Relaxed structures from a DFT study of the reaction MoOCl4* → MoCl4* + O* on Mo(110) precovered with 3.6 C2H5 per nm²

They can include metastable forms and reference structures, such as a clean host or a free molecule. Learned potentials proposed many of the starting structures, and made any amorphous part.

A slab (C8H20Mo64), relaxed in rev-vdW-DF2 with the first 32 atoms held:
92
Lattice="10.9074 0 0 -3.6358 10.2836 0 0 0 25" pbc="T T F"
Mo 0 0 6
Mo 2.727 0 6
Mo 5.454 0 6
Mo 8.181 0 6
Mo -0.909 2.571 6
Mo 1.818 2.571 6
Mo 4.545 2.571 6
Mo 7.272 2.571 6
Mo -1.818 5.142 6
Mo 0.909 5.142 6
Mo 3.636 5.142 6
Mo 6.363 5.142 6
Mo -2.727 7.713 6
Mo 0 7.713 6
Mo 2.727 7.713 6
Mo 5.454 7.713 6
Mo 0.909 1.285 8.226
Mo 3.636 1.285 8.226
Mo 6.363 1.285 8.226
Mo 9.089 1.285 8.226
Mo 0 3.856 8.226
Mo 2.727 3.856 8.226
Mo 5.454 3.856 8.226
Mo 8.181 3.856 8.226
Mo -0.909 6.427 8.226
Mo 1.818 6.427 8.226
Mo 4.545 6.427 8.226
Mo 7.272 6.427 8.226
Mo -1.818 8.998 8.226
Mo 0.909 8.998 8.226
Mo 3.636 8.998 8.226
Mo 6.363 8.998 8.226
Mo 9.082 5.128 10.425
Mo -3.618 10.281 10.441
Mo 1.836 10.281 10.44
Mo 1.818 2.573 10.466
Mo 4.54 2.578 10.464
Mo 7.267 2.572 10.459
Mo 10.001 2.557 10.474
Mo 0.906 5.136 10.469
Mo 3.624 5.146 10.467
Mo 6.353 5.144 10.461
Mo -2.717 7.715 10.463
Mo 0.02 7.697 10.467
Mo 2.737 7.729 10.468
Mo 5.447 7.719 10.465
Mo -0.914 10.28 10.475
Mo 4.554 10.281 10.474
Mo 3.702 1.26 12.567
Mo 6.355 1.308 12.581
Mo 9.069 1.303 12.583
Mo 8.166 3.847 12.615
Mo -0.091 3.882 12.594
Mo 5.448 3.87 12.617
Mo -0.876 6.429 12.628
Mo 7.325 6.371 12.561
Mo 4.58 6.455 12.635
Mo 0.891 8.943 12.612
Mo -1.827 8.98 12.642
Mo 6.388 8.987 12.604
Mo 0.916 1.279 12.696
Mo 2.736 3.795 12.65
Mo 3.645 9.018 12.689
Mo 1.899 6.344 12.759
C 1.123 2.956 14.331
C -0.644 8.129 14.394
C 4.938 8.252 14.384
H 1.022 0.68 14.619
H 2.079 3.467 14.643
H -0.557 6.991 14.553
H 0.447 8.456 14.563
H 5.994 8.607 14.631
H 3.051 9.475 14.638
H 0.305 3.681 14.655
H 4.966 7.17 14.694
C 2.079 6.059 14.983
C 0.981 1.695 15.176
H 1.118 5.555 15.198
C 3.942 9.035 15.227
H 1.919 7.12 15.259
H 3.498 4.476 15.59
H -2.432 8.393 15.644
H 0.02 1.668 15.71
C -1.351 8.598 15.684
H 4.403 9.917 15.692
H -1.204 9.676 15.831
H 1.814 1.59 15.886
C 3.151 5.475 15.906
H 4.059 6.095 15.95
H 3.448 8.414 15.988
H -0.943 8.081 16.571
H 2.781 5.38 16.944
